Relaxed structures: amorphous SiO2/HfO2 with an oxide layer of 75% Yb and 25% P

Each slab has the added oxide between SiO2 below and HfO2 above. Learned potentials melted, quenched and relaxed it. DFT then relaxed only its middle, for up to 12 steps.

A slab (Hf24O110P2Si24Yb6), relaxed in r2SCAN:
166
Lattice="10.5 0 0 0 10.5 0 0 0 29" pbc="T T F"
O 6.755 5.609 5.167
O 3.919 6.022 5.157
O 9.316 6.219 5.174
O 10.026 8.776 5.173
O 8.464 3.611 5.341
O 1.366 6.71 5.34
O 8.96 0.891 5.556
Si 8.218 5.173 5.74
Si 10.4 7.28 5.741
Si 5.292 5.45 5.84
O 2.693 2.35 5.854
O 5.055 3.831 5.908
O 0.951 0.298 6.021
Si 9.948 10.167 6.024
Si 2.692 6.386 6.191
Si 8.991 2.382 6.26
O 4.995 1.237 6.548
Si 4.161 2.634 6.526
O 0.071 2.704 6.533
Si 1.38 1.749 6.619
O 3.12 7.67 7.085
O 5.401 6.365 7.207
O 5.299 9.043 7.16
O 2.547 5.173 7.284
O 8.339 5.241 7.359
O 10.437 7.407 7.372
O 9.418 9.768 7.522
O 8.08 2.36 7.614
Si 5.199 0.071 7.674
Si 4.609 7.704 7.742
O 3.86 3.095 8.048
O 1.715 1.569 8.183
O 6.625 0.3 8.382
Si 9.597 8.398 8.372
Si 3.162 4.442 8.612
O 8.208 7.57 8.641
O 3.906 0.121 8.653
Si 8.342 5.941 8.8
Si 7.416 1.634 8.94
Si 2.778 1.051 9.34
O 4.754 7.392 9.34
O 6.177 2.612 9.489
O 1.864 4.481 9.541
O 9.667 5.376 9.505
O 4.497 4.747 9.59
O 6.949 5.668 9.665
O 10.416 8.549 9.747
O 8.457 1.488 10.128
Si 5.457 6.127 10.087
O 3.53 2.217 10.245
Si 4.901 3.046 10.315
O 1.956 0.206 10.387
Si 0.516 4.972 10.366
O 0.943 6.399 11.019
Si 0.342 7.899 11.188
O 0.144 3.763 11.313
O 5.188 10.304 11.49
O 5.149 6.141 11.651
Yb 9.635 2.052 11.784
O 5.108 3.575 11.795
O 1.483 8.749 11.93
Si 1.758 10.352 11.967
O 9.532 7.913 12.13
O 0.515 0.719 12.45
Si 4.655 4.925 12.644
O 3.084 0.089 12.877
P 4.654 10.277 12.86
O 3.144 5.045 13.117
O 7.632 6.49 13.334
Si 9.11 7.08 13.452
O 5.209 0.973 13.733
O 9.105 2.999 13.725
O 10.058 5.754 13.68
O 4.864 9.017 13.72
O 5.598 4.756 13.953
Yb 7.805 4.704 14.351
Yb 1.48 5.207 14.431
O 9.302 7.961 14.867
O 10.014 1.034 15.134
Si 9.892 2.676 15.115
O 0.901 3.289 15.275
Hf 5.349 1.284 15.66
O 6.471 3.121 15.737
Yb 5.379 8.553 15.734
Hf 4.907 4.636 15.854
O 3.874 2.736 15.989
O 8.546 5.761 16.049
O 0.738 6.566 16.021
O 1.265 10.052 16.049
O 2.996 5.154 16.119
O 5.815 6.43 16.057
Si 9.679 6.957 16.113
O 6.754 10.268 16.051
O 4.09 10.316 16.18
O 8.943 3.094 16.344
P 0.035 0.335 16.397
O 9.42 10.097 17.093
Hf 2.247 2.989 17.166
O 3.831 8.053 17.358
O 0.498 1.44 17.45
Hf 2.718 9.785 17.544
Hf 7.4 3.075 17.628
O 5.887 4.554 17.733
Yb 2.163 6.371 17.75
Yb 7.242 6.373 17.724
O 9.272 7.431 17.681
O 5.952 1.41 17.779
O 0.923 4.491 17.807
O 6.433 8.388 17.906
Hf 7.378 10.232 18.029
O 1.35 8.334 18.079
O 3.003 1.326 18.177
O 8.312 1.602 18.635
O 3.312 3.871 18.596
O 8.367 4.575 18.669
Hf 4.836 8.11 19.243
Hf 10.218 4.604 19.313
Hf 10.295 8.318 19.268
O 3.697 9.772 19.349
Hf 10.049 1.011 19.403
Hf 4.691 1.153 19.365
Hf 4.793 4.767 19.446
O 3.645 6.465 19.378
O 8.822 9.718 19.455
O 0.539 6.408 19.778
O 6.16 6.432 19.78
O 6.101 10.14 19.765
O 0.45 2.82 19.859
O 5.775 2.924 19.883
O 0.826 10.034 19.852
O 4.811 1.182 21.473
O 10.061 1.187 21.471
O 4.815 4.683 21.474
O 10.064 4.688 21.472
O 4.817 8.188 21.476
O 10.068 8.18 21.474
O 2.086 1.182 21.667
O 7.335 1.183 21.67
O 2.09 4.683 21.669
O 7.339 4.684 21.668
O 2.095 8.182 21.667
O 7.342 8.181 21.669
Hf 0.972 2.933 21.954
Hf 6.221 2.933 21.957
Hf 0.974 6.433 21.957
Hf 6.225 6.432 21.958
Hf 0.974 9.931 21.954
Hf 6.223 9.931 21.958
Hf 3.557 1.181 23.056
Hf 8.806 1.183 23.055
Hf 3.557 4.68 23.057
Hf 8.809 4.683 23.057
Hf 3.56 8.181 23.059
Hf 8.811 8.181 23.057
O 4.848 2.932 23.426
O 10.099 2.935 23.423
O 4.852 6.43 23.427
O 10.102 6.432 23.429
O 4.852 9.933 23.431
O 10.101 9.935 23.422
O 2.408 2.93 23.483
O 7.658 2.934 23.484
O 2.411 6.433 23.487
O 7.662 6.432 23.486
O 2.41 9.93 23.483
O 7.66 9.931 23.484

A slab (Hf24O110P2Si24Yb6), relaxed in r2SCAN:
166
Lattice="10.5 0 0 0 10.5 0 0 0 30" pbc="T T F"
O 10.116 6.56 5.547
O 10.09 9.16 5.478
O 9.346 1.275 5.562
O 9.196 4.045 5.693
O 2.081 8.043 5.787
Si 0.441 7.893 6.059
O 7.469 5.895 6.228
Si 9.087 5.543 6.339
Si 9.2 10.285 6.254
O 4.703 9.292 6.378
O 7.614 9.796 6.35
O 5.853 1.203 6.544
Si 9.341 2.633 6.483
O 4.55 5.86 6.534
Si 3.198 8.731 6.859
Si 6.062 10.117 6.889
O 5.995 3.833 7.005
Si 6.083 5.442 7.001
O 0.166 2.857 7.385
Si 6.465 2.39 7.487
O 8.076 2.392 7.462
O 2.293 9.936 7.454
Si 3.392 6.002 7.736
O 0.282 7.858 7.701
O 10.027 10.475 7.659
O 1.754 5.787 7.802
O 9.614 5.577 7.915
O 3.493 7.612 8.012
O 6.267 6.156 8.444
Si 1.002 10.329 8.353
Si 0.398 6.431 8.511
O 6.15 9.936 8.506
O 3.85 4.76 8.705
O 1.461 1.271 8.934
Si 0.568 2.601 8.927
O 6.029 2.026 9.005
O 1.495 3.831 9.44
Si 6.487 0.566 9.623
O 0.954 9.483 9.715
O 8.063 0.493 9.911
O 9.82 2.418 9.914
Si 3.02 4.017 9.937
Si 6.316 6.48 10.021
O 0.58 6.605 10.084
O 7.889 6.607 10.399
O 5.534 7.837 10.51
O 3.389 2.551 10.616
O 5.679 0.02 10.923
Si 9.02 1.38 10.9
O 5.794 5.292 11.053
O 3.286 4.987 11.219
Si 0.946 9.936 11.264
O 10.106 0.305 11.549
Si 5.961 9.045 11.559
Si 0.665 7.015 11.678
O 2.177 0.432 11.826
Si 2.485 2.073 11.907
O 8.085 2.201 11.881
Si 8.162 7.215 11.892
O 1.324 8.496 11.917
O 7.526 8.727 11.918
O 1.23 3.054 12.071
Si 4.584 5.124 12.168
O 9.691 7.314 12.179
O 1.247 5.775 12.513
Yb 7.629 4.024 12.759
O 5.128 3.775 12.953
O 9.602 4.365 13.003
O 7.39 6.34 13.005
O 5.289 9.06 13.007
Si 0.685 4.303 13.054
O 3.322 2.025 13.307
O 4.34 6.295 13.252
Yb 3.691 10.237 13.787
O 2.876 8.218 14.019
Si 4.606 2.711 14.192
O 1.345 3.972 14.467
P 3.741 7.106 14.532
Yb 6.894 7.996 14.452
O 5.253 1.268 14.554
O 8.772 8.859 14.637
O 7.038 3.376 14.686
O 4.929 7.638 15.296
O 3.044 6.091 15.401
O 8.515 1.428 15.508
O 4.244 3.633 15.465
O 3.312 0.01 15.809
P 7.779 2.697 15.882
O 7.175 6.374 16.016
Hf 1.854 4.694 16.238
Hf 8.799 9.983 16.161
O 0.335 5.85 16.342
O 6.753 9.426 16.252
O 8.644 3.827 16.424
O 0.261 10.24 16.556
Yb 5.76 4.612 16.7
Yb 5.246 0.528 16.826
Hf 8.98 5.925 16.83
O 6.636 2.376 16.876
Hf 1.974 0.794 17.001
O 1.807 2.813 17.073
O 8.787 7.921 17.414
Hf 6.601 7.865 17.758
O 5.364 6.319 17.885
O 3.755 1.454 18.022
O 2.265 5.041 18.333
O 5.311 9.362 18.359
O 8.66 10.327 18.39
O 5.033 3.992 18.604
O 8.493 5.375 18.595
Yb 10.45 8.98 18.554
O 1.766 10.129 18.583
Hf 3.163 3.263 18.835
O 0.818 7.402 19.497
O 8.639 2.461 19.832
O 6.497 7.449 19.762
Hf 5.239 5.66 19.913
O 1.912 2.297 19.986
Hf 8.515 0.565 20.208
Hf 8.751 4.362 20.224
Hf 1.868 6.004 20.196
O 3.837 7.188 20.202
Hf 5.124 8.864 20.271
Hf 1.841 0.459 20.376
O 3.51 4.601 20.637
O 10.394 10.205 20.585
O 0.145 4.822 20.722
O 6.877 4.741 20.775
O 3.521 10.004 20.798
O 6.885 10.026 20.753
O 1.731 0.803 22.399
O 5.243 0.798 22.403
O 8.743 0.803 22.401
O 5.242 6.048 22.398
O 1.726 6.051 22.396
O 8.73 6.053 22.399
O 1.732 3.527 22.589
O 5.234 3.522 22.587
O 8.732 3.526 22.591
O 1.737 8.778 22.585
O 5.239 8.775 22.591
O 8.738 8.776 22.596
Hf 3.483 4.641 22.877
Hf 6.983 4.645 22.882
Hf 10.481 4.646 22.88
Hf 3.488 9.894 22.882
Hf 6.99 9.893 22.885
Hf 10.488 9.898 22.883
Hf 1.732 2.061 23.981
Hf 5.235 2.06 23.982
Hf 8.735 2.06 23.982
Hf 1.734 7.311 23.976
Hf 5.237 7.307 23.979
Hf 8.736 7.308 23.983
O 3.485 0.769 24.349
O 3.484 6.018 24.341
O 6.991 0.77 24.354
O 10.488 0.769 24.356
O 3.484 3.21 24.407
O 6.981 3.211 24.411
O 10.482 3.212 24.409
O 6.985 6.018 24.355
O 10.481 6.019 24.351
O 3.485 8.458 24.407
O 6.985 8.46 24.413
O 10.49 8.461 24.409

A slab (Hf24O110P2Si24Yb6), relaxed in r2SCAN:
166
Lattice="10.5 0 0 0 10.5 0 0 0 29" pbc="T T F"
O 8.869 8.301 5.047
O 10.175 5.834 5.168
O 0.759 0.532 5.305
O 6.502 7.397 5.294
O 6.655 10.052 5.297
O 6.299 2.237 5.434
O 0.396 3.266 5.35
O 8.28 4 5.449
O 0.887 8.255 5.609
Si 10.03 7.358 5.735
Si 7.415 8.677 5.692
Si 9.808 4.388 5.843
O 5.803 4.938 5.846
Si 6.811 3.659 6.04
Si 0.844 1.93 6.155
Si 6.358 0.833 6.278
Si 0.954 9.727 6.29
Si 6.037 6.415 6.49
O 2.39 1.992 6.718
O 4.859 0.7 6.995
O 2.43 9.941 6.958
O 4.779 7.23 7.132
O 7.738 0.859 7.177
O 9.678 7.114 7.298
O 7.6 8.695 7.334
O 10.159 9.803 7.312
Si 3.263 0.778 7.429
O 10.222 1.77 7.355
O 9.866 4.404 7.458
O 6.827 3.411 7.637
O 7.197 6.24 7.648
Si 9.21 0.554 7.824
Si 8.287 7.394 8.067
O 2.878 5.903 8.199
O 4.265 3.652 8.456
Si 3.914 7.117 8.475
Si 5.809 3.317 8.86
O 1.626 3.708 8.902
Si 0.084 4.295 8.918
Si 3.031 4.492 9.02
O 3.442 8.573 8.964
O 3.177 0.682 9.055
O 8.914 0.416 9.389
O 5.83 1.822 9.383
O 0.311 5.76 9.578
O 4.92 6.648 9.681
O 8.107 7.533 9.65
Si 3.64 9.864 9.926
O 9.736 3.423 10.006
O 6.196 4.359 10.024
O 5.146 10.141 10.472
O 3.583 4.686 10.612
Si 5.172 5.437 10.711
O 10.28 7.944 10.827
Si 5.622 1.166 10.852
Si 0.65 6.58 10.926
Si 8.521 0.499 10.955
O 2.142 7.185 11.088
Si 8.688 8.006 11.079
O 2.753 9.711 11.266
O 7.143 1.198 11.417
Si 9.994 2.924 11.546
O 8.366 9.509 11.517
O 9.713 1.336 11.648
O 4.603 1.959 11.791
O 1.003 3.22 12.062
O 5.83 5.724 12.104
Si 2.309 8.452 12.171
O 0.266 5.803 12.281
Yb 3.093 3.257 12.389
O 8.376 7.112 12.376
O 9.132 3.687 12.709
Yb 7.616 5.24 13.113
O 1.058 8.8 13.08
O 3.424 7.798 13.195
O 3.605 5.056 13.377
Yb 10.161 7.462 13.769
Hf 0.448 4.344 13.942
Si 3.08 6.445 14.007
O 2.151 3.284 14.394
O 1.494 6.129 14.447
O 9.283 5.603 14.55
O 6.536 4.283 14.733
O 6.981 8.006 15.211
O 3.857 6.451 15.444
O 4.001 9.974 15.507
Yb 3.601 4.287 15.635
O 10.438 3.87 15.911
O 9.879 7.718 15.891
P 6.695 3.855 16.183
Yb 5.075 8.019 16.232
O 6.758 2.314 16.256
Hf 8.178 8.659 16.526
Hf 9.607 5.805 16.602
O 8.442 0.213 16.676
Yb 9.193 2.272 16.752
O 8.038 4.303 16.806
O 5.476 4.442 16.9
P 3.506 10.4 16.865
O 2.117 0.454 17.093
O 4.507 0.978 17.482
O 2.888 4.313 17.546
O 6.462 9.238 17.492
O 8.165 6.878 17.64
O 3.737 9.113 17.705
Hf 6.622 0.697 17.757
O 0.541 5.802 18.09
O 4.923 6.878 18.215
O 0.075 2.159 18.358
O 7.917 2.078 18.561
O 0.875 9.022 18.602
Hf 1.412 3.9 18.858
Hf 4.6 4.983 18.915
Hf 1.199 0.384 19.077
O 5.188 3.098 19.099
O 2.379 2.184 19.37
Hf 0.893 7.309 19.508
Hf 4.436 8.453 19.538
O 5.931 0.297 19.611
Hf 4.27 1.538 19.643
Hf 7.625 6.897 19.652
O 9.878 0.338 20.023
Hf 9.126 2.226 20.009
O 9.992 4.059 19.996
O 2.81 4.83 19.989
O 6.4 5.266 19.966
O 9.512 7.481 19.955
O 2.832 7.555 19.997
O 3.027 10.27 19.974
O 6.352 8.213 20.164
O 1.08 1.097 21.615
O 4.584 1.092 21.615
O 8.088 1.096 21.619
O 1.084 6.348 21.627
O 4.586 6.343 21.624
O 8.091 6.345 21.623
O 1.087 3.82 21.823
O 4.583 3.816 21.813
O 8.089 3.819 21.818
O 1.088 9.067 21.815
O 4.589 9.065 21.809
O 8.092 9.068 21.813
Hf 2.837 4.934 22.111
Hf 6.336 4.934 22.104
Hf 9.838 4.937 22.112
Hf 2.838 10.182 22.095
Hf 6.34 10.183 22.098
Hf 9.839 10.187 22.101
Hf 1.085 2.345 23.205
Hf 4.584 2.345 23.2
Hf 8.086 2.347 23.205
Hf 1.089 7.601 23.21
Hf 4.59 7.599 23.205
Hf 8.091 7.599 23.206
O 2.834 1.052 23.566
O 6.335 1.052 23.571
O 9.836 1.054 23.576
O 2.838 3.493 23.638
O 6.333 3.494 23.628
O 9.835 3.496 23.637
O 2.838 6.306 23.581
O 6.341 6.303 23.576
O 9.838 6.307 23.585
O 2.841 8.748 23.628
O 6.34 8.746 23.627
O 9.84 8.75 23.633

A slab (Hf24O110P2Si24Yb6), relaxed in r2SCAN:
166
Lattice="10.5 0 0 0 10.5 0 0 0 29" pbc="T T F"
O 4.819 0.511 5.094
O 5.513 8.206 5.246
O 2.461 5.691 5.258
O 10.147 10.12 5.334
O 2.208 0.648 5.422
O 3.628 3.132 5.448
O 5.112 5.533 5.435
O 7.657 6.452 5.399
O 1.726 8.403 5.361
O 7.354 10.024 5.362
O 10.402 6.494 5.628
Si 5.764 9.775 5.689
Si 3.611 1.467 5.771
Si 6.106 6.777 5.838
Si 1.202 9.896 5.841
Si 3.704 4.766 5.861
Si 1.471 6.856 5.895
Si 8.765 9.824 6.179
Si 8.962 6.721 6.37
O 8.879 8.307 6.775
O 5.441 9.821 7.296
O 8.666 0.412 7.368
O 3.866 1.414 7.371
O 6.324 6.992 7.443
O 1.096 9.805 7.445
O 8.414 3.063 7.516
O 3.632 4.993 7.481
O 1.766 6.825 7.504
O 8.94 5.704 7.649
Si 5.03 0.634 8.188
O 6.371 1.542 8.238
Si 7.987 1.631 8.165
Si 3.048 6.274 8.326
Si 8.961 4.293 8.446
O 4.09 7.516 8.524
O 0.835 1.581 8.791
O 0.04 3.918 8.807
Si 5.622 7.176 8.908
Si 1.052 10.485 8.905
O 2.831 3.195 9.235
Si 1.226 3.002 9.416
O 8.64 1.48 9.634
O 4.809 0.215 9.723
O 5.507 5.741 9.707
O 2.414 5.907 9.745
O 2.407 10.248 9.689
O 8.005 4.151 9.791
O 10.394 9.911 9.852
O 5.426 3.097 10.036
O 6.266 8.159 10.057
Si 3.855 3.111 10.501
Si 3.532 0.203 10.749
Si 6.858 3.445 10.754
O 9.958 7.562 10.778
O 1.107 3.457 10.971
Yb 0.757 5.946 10.96
Si 8.595 1.228 11.222
Si 9.886 9.107 11.151
O 3.462 1.756 11.291
Si 5.145 5.391 11.26
O 3.854 4.431 11.485
O 7.275 2.113 11.61
O 8.59 10.112 11.589
Si 6.357 7.9 11.703
O 6.461 4.597 11.847
O 9.802 1.942 12.007
O 4.984 6.84 11.982
O 3.437 9.753 11.993
O 7.656 7.147 12.152
Si 0.18 3.272 12.331
O 9.958 4.741 12.296
O 0.327 9.236 12.538
O 1.689 7.093 12.575
O 5.877 9.035 12.76
Yb 3.746 8.167 13.242
O 1.263 2.943 13.44
P 0.821 8.057 13.45
Yb 8.422 5.821 13.657
O 10.1 7.396 14.075
Yb 7.171 9.841 14.356
O 1.814 8.592 14.474
O 6.414 5.564 14.591
O 9.034 4.04 14.707
O 8.59 0.793 14.842
O 4.342 3.657 14.823
Hf 2.45 2.873 14.977
O 7.766 7.968 15.088
O 4.147 7.516 15.248
Si 5.712 4.325 15.374
O 1.962 1.092 15.645
Hf 8.829 2.473 15.775
O 1.448 4.222 15.836
O 6.757 3.173 15.915
Yb 6.031 7.173 16.225
O 6.155 10.006 16.158
Yb 9.62 8.161 16.291
O 0.795 7.085 16.555
Hf 2.651 7.551 16.625
O 5.512 5.085 16.872
O 10.412 2.329 17.18
O 10.317 9.893 17.38
Hf 1.375 0.72 17.47
O 8.008 6.58 17.452
O 2.552 9.393 17.492
O 2.683 5.728 17.649
O 7.947 2.087 17.683
O 2.548 2.545 17.708
Hf 1.334 4.182 17.8
Hf 6.658 0.298 17.882
O 4.517 7.5 18.027
O 7.949 8.976 17.993
Hf 6.489 3.623 18.056
O 5.388 1.941 18.178
P 8.159 7.512 18.647
O 10.329 4.16 19.04
O 9.628 7.69 19.062
O 5.456 9.922 19.053
Hf 9.315 2.526 19.213
Hf 3.856 5.897 19.221
Hf 3.684 9.217 19.199
Hf 3.769 2.482 19.288
O 5.011 4.197 19.308
Hf 9.571 9.81 19.348
O 0.184 0.917 19.427
O 2.821 0.602 19.52
O 8.011 0.52 19.64
O 7.692 3.785 19.619
O 2.537 4.143 19.684
O 7.175 7.353 19.745
O 2.677 7.535 19.787
O 3.737 2.316 21.346
O 3.733 5.815 21.345
O 3.739 9.329 21.347
O 8.99 2.317 21.364
O 8.985 5.82 21.363
O 8.994 9.326 21.364
O 1.205 5.815 21.546
O 6.459 5.82 21.549
O 1.208 2.316 21.55
O 6.464 2.318 21.556
O 1.211 9.318 21.551
O 6.465 9.321 21.555
Hf 2.325 0.568 21.832
Hf 7.579 0.57 21.849
Hf 2.321 4.066 21.829
Hf 7.575 4.069 21.846
Hf 2.32 7.567 21.828
Hf 7.574 7.569 21.846
Hf 4.984 2.318 22.936
Hf 10.242 2.314 22.946
Hf 4.983 5.818 22.934
Hf 10.239 5.814 22.945
Hf 4.987 9.321 22.934
Hf 10.244 9.316 22.947
O 3.694 0.573 23.307
O 8.948 0.569 23.325
O 3.69 4.069 23.303
O 8.944 4.067 23.32
O 3.691 7.57 23.297
O 8.945 7.569 23.32
O 0.891 0.565 23.367
O 6.134 0.568 23.368
O 0.887 4.065 23.364
O 6.13 4.071 23.364
O 0.887 7.563 23.362
O 6.129 7.569 23.365

A slab (Hf24O110P2Si24Yb6), relaxed in r2SCAN:
166
Lattice="10.5 0 0 0 10.5 0 0 0 29" pbc="T T F"
O 3.032 5.545 5.09
O 1.016 7.548 5.124
O 3.666 2.724 5.166
O 10.329 9.98 5.315
O 8.821 7.913 5.391
O 6.169 8.656 5.515
O 4.324 0.111 5.551
O 1.853 0.997 5.697
O 9.912 2.078 5.811
O 6.963 6.157 5.755
Si 2.386 6.914 5.771
O 3.54 8.05 5.752
Si 10.304 8.427 5.793
Si 3.625 4.202 5.856
Si 3.38 1.358 6.018
Si 0.332 0.782 6.133
Si 7.364 7.682 6.058
Si 4.714 9.126 6.096
O 7.902 3.769 6.243
O 5.187 4.408 6.223
O 10.488 4.592 6.535
Si 6.7 4.818 6.6
Si 9.413 3.357 6.678
O 2.556 3.998 7.079
O 1.871 6.428 7.255
O 10.494 8.426 7.423
Si 1.29 4.928 7.491
O 3.558 1.579 7.625
O 0.295 0.471 7.737
O 7.48 7.823 7.658
O 4.841 9.188 7.697
O 9.469 2.91 8.239
O 6.757 5.049 8.212
Si 10.331 9.633 8.512
O 4.723 3.605 8.839
Si 4.184 2.062 8.972
O 0.99 4.501 9.011
O 8.804 9.492 9.079
Si 5.067 9.825 9.147
O 5.333 0.936 9.242
Si 7.622 8.394 9.156
Si 10.041 3.892 9.384
O 9.09 5.174 9.359
Si 7.546 5.484 9.561
O 6.387 9.2 9.776
O 0.675 9.43 9.88
O 7.571 7.026 10.029
O 3.756 9.358 9.964
O 3.126 1.904 10.208
Si 5.126 4.271 10.377
O 6.771 4.483 10.614
O 10.062 3.199 10.824
O 4.51 5.677 10.887
O 4.997 2.983 11.518
Si 0.504 9.365 11.521
Si 3.569 9.27 11.559
Si 3.797 1.806 11.69
O 9.416 5.485 12.021
O 10.297 7.97 11.996
O 4.141 0.257 12.081
O 2.051 9.222 12.059
O 10.338 0.169 12.159
Si 9.727 3.94 12.226
O 4.262 7.907 12.165
O 2.59 5.162 12.347
Si 3.977 6.178 12.492
O 2.809 2.422 12.797
O 8.557 3.131 12.982
Si 9.634 6.837 12.965
O 0.548 3.614 13.182
Si 2.199 3.873 13.209
Yb 6.479 3.663 13.293
O 5.167 5.302 13.254
O 6.149 1.605 13.512
O 8.188 7.343 13.451
Yb 9.774 1.319 13.805
O 3.45 6.748 14.101
O 10.498 6.296 14.211
O 8.03 0.109 14.323
O 5.757 9.83 14.489
P 6.578 0.627 14.558
O 2.491 4.086 14.784
Yb 4.01 8.548 14.908
O 0.514 0.013 14.996
Yb 7.578 8.439 15.017
O 5.755 3.695 15.345
Yb 4.248 5.246 15.438
O 9.776 2.756 15.522
Yb 0.377 4.704 15.46
O 5.725 7.495 15.645
O 1.867 8.496 15.7
O 9.731 8.533 15.86
P 0.569 9.314 15.876
O 6.559 1.179 15.978
Hf 5.682 2.644 17.139
O 3.926 1.45 17.233
O 1.639 4.544 17.218
O 9.681 4.826 17.255
O 3.979 6.616 17.315
O 4.092 9.142 17.302
Hf 9.318 2.841 17.445
O 4.176 4.001 17.379
O 7.601 6.617 17.396
O 7.504 9.108 17.358
O 0.722 9.683 17.398
O 7.431 3.499 17.576
O 0.659 1.958 17.726
O 0.567 7.032 17.659
Hf 5.813 7.761 17.69
Hf 2.47 2.757 17.816
Hf 9.205 7.741 17.928
Hf 2.38 7.846 17.894
O 9.057 1.093 18.621
O 5.961 1.107 18.675
Hf 4.121 0.066 18.814
Hf 7.62 5.089 18.908
Hf 0.563 5.291 18.869
Hf 0.56 0.359 19.021
Hf 4.124 5.257 19.003
Hf 7.505 10.388 18.958
O 5.839 6.365 19.114
O 2.426 1.171 19.238
O 2.381 6.407 19.28
O 9.401 3.792 19.425
O 5.776 3.9 19.421
O 9.259 6.375 19.353
O 5.778 9.114 19.359
O 2.365 9.182 19.37
O 9.338 9.163 19.375
O 2.397 3.863 19.47
O 0.579 5.033 21.041
O 4.088 5.033 21.037
O 7.585 5.032 21.041
O 0.583 10.286 21.041
O 4.09 10.288 21.035
O 7.593 10.282 21.044
O 0.583 2.509 21.229
O 4.086 2.512 21.23
O 7.584 2.505 21.23
O 0.587 7.761 21.232
O 4.091 7.763 21.22
O 7.593 7.758 21.232
Hf 2.334 3.629 21.522
Hf 5.837 3.629 21.524
Hf 9.332 3.628 21.522
Hf 2.34 8.88 21.518
Hf 5.844 8.881 21.519
Hf 9.34 8.881 21.53
Hf 0.586 1.044 22.621
Hf 4.087 1.046 22.619
Hf 7.586 1.044 22.625
Hf 0.584 6.295 22.621
Hf 4.087 6.298 22.614
Hf 7.586 6.293 22.622
O 2.335 2.197 23.049
O 9.334 2.196 23.05
O 2.335 5.008 22.987
O 5.838 5.007 22.993
O 9.334 5.004 22.993
O 2.341 7.447 23.044
O 5.835 7.448 23.044
O 2.342 10.256 22.986
O 5.838 10.257 22.988
O 9.341 10.255 23.001
O 5.835 2.198 23.054
O 9.337 7.446 23.057
